Relaxed crystal structures

TbH2Br (R-3m), relaxed in r2SCAN+rVV10:
{"group": "R-3m", "cell": {"a": 3.754, "c": 30.831}, "sites": [["Tb", "6c", 0, 0, 0.1146], ["H", "6c", 0, 0, 0.1867], ["H", "6c", 0, 0, 0.4544], ["Br", "6c", 0, 0, 0.2816]]}

Mg2NiH4 (P213), relaxed in r2SCAN+rVV10:
{"group": "P2_13", "cell": {"a": 6.423}, "sites": [["Mg", "4a", 0.2749, 0.2749, 0.2749], ["Mg", "4a", 0.7094, 0.7094, 0.7094], ["Ni", "4a", 0.0219, 0.0219, 0.0219], ["H", "4a", 0.886, 0.886, 0.886], ["H", "12b", 0.25, 0.9547, 0.0094]]}

TbHTe (P-6m2), relaxed in r2SCAN+rVV10:
{"group": "P-6m2", "cell": {"a": 3.993, "c": 4.212}, "sites": [["Tb", "1a", 0, 0, 0], ["H", "1c", "1/3", "2/3", 0], ["Te", "1f", "2/3", "1/3", 0.5]]}

ErHTe (P-6m2), relaxed in r2SCAN+rVV10:
{"group": "P-6m2", "cell": {"a": 3.936, "c": 4.159}, "sites": [["Er", "1a", 0, 0, 0], ["H", "1c", "1/3", "2/3", 0], ["Te", "1f", "2/3", "1/3", 0.5]]}

Y2ScH3Te3 (P-62m), relaxed in r2SCAN+rVV10:
{"group": "P-62m", "cell": {"a": 6.79, "c": 4.151}, "sites": [["Sc", "1a", 0, 0, 0], ["Y", "2c", "1/3", "2/3", 0], ["H", "3f", 0.3211, 0, 0], ["Te", "3g", 0.6754, 0, 0.5]]}

Y2ScH3Te3 (P-6m2), relaxed in r2SCAN+rVV10:
{"group": "P-6m2", "cell": {"a": 3.925, "c": 12.426}, "sites": [["Sc", "1a", 0, 0, 0], ["Y", "2g", 0, 0, 0.3291], ["H", "1c", "1/3", "2/3", 0], ["H", "2h", "1/3", "2/3", 0.3288], ["Te", "2i", "2/3", "1/3", 0.1569], ["Te", "1f", "2/3", "1/3", 0.5]]}

Y2ScH3Te3 (P63/mmc), relaxed in r2SCAN+rVV10:
{"group": "P6_3/mmc", "cell": {"a": 3.906, "c": 25.304}, "sites": [["Sc", "2c", "1/3", "2/3", 0.25], ["Y", "4f", "1/3", "2/3", 0.5851], ["H", "2d", "1/3", "2/3", 0.75], ["H", "4f", "1/3", "2/3", 0.0854], ["Te", "2a", 0, 0, 0], ["Te", "4e", 0, 0, 0.1713]]}
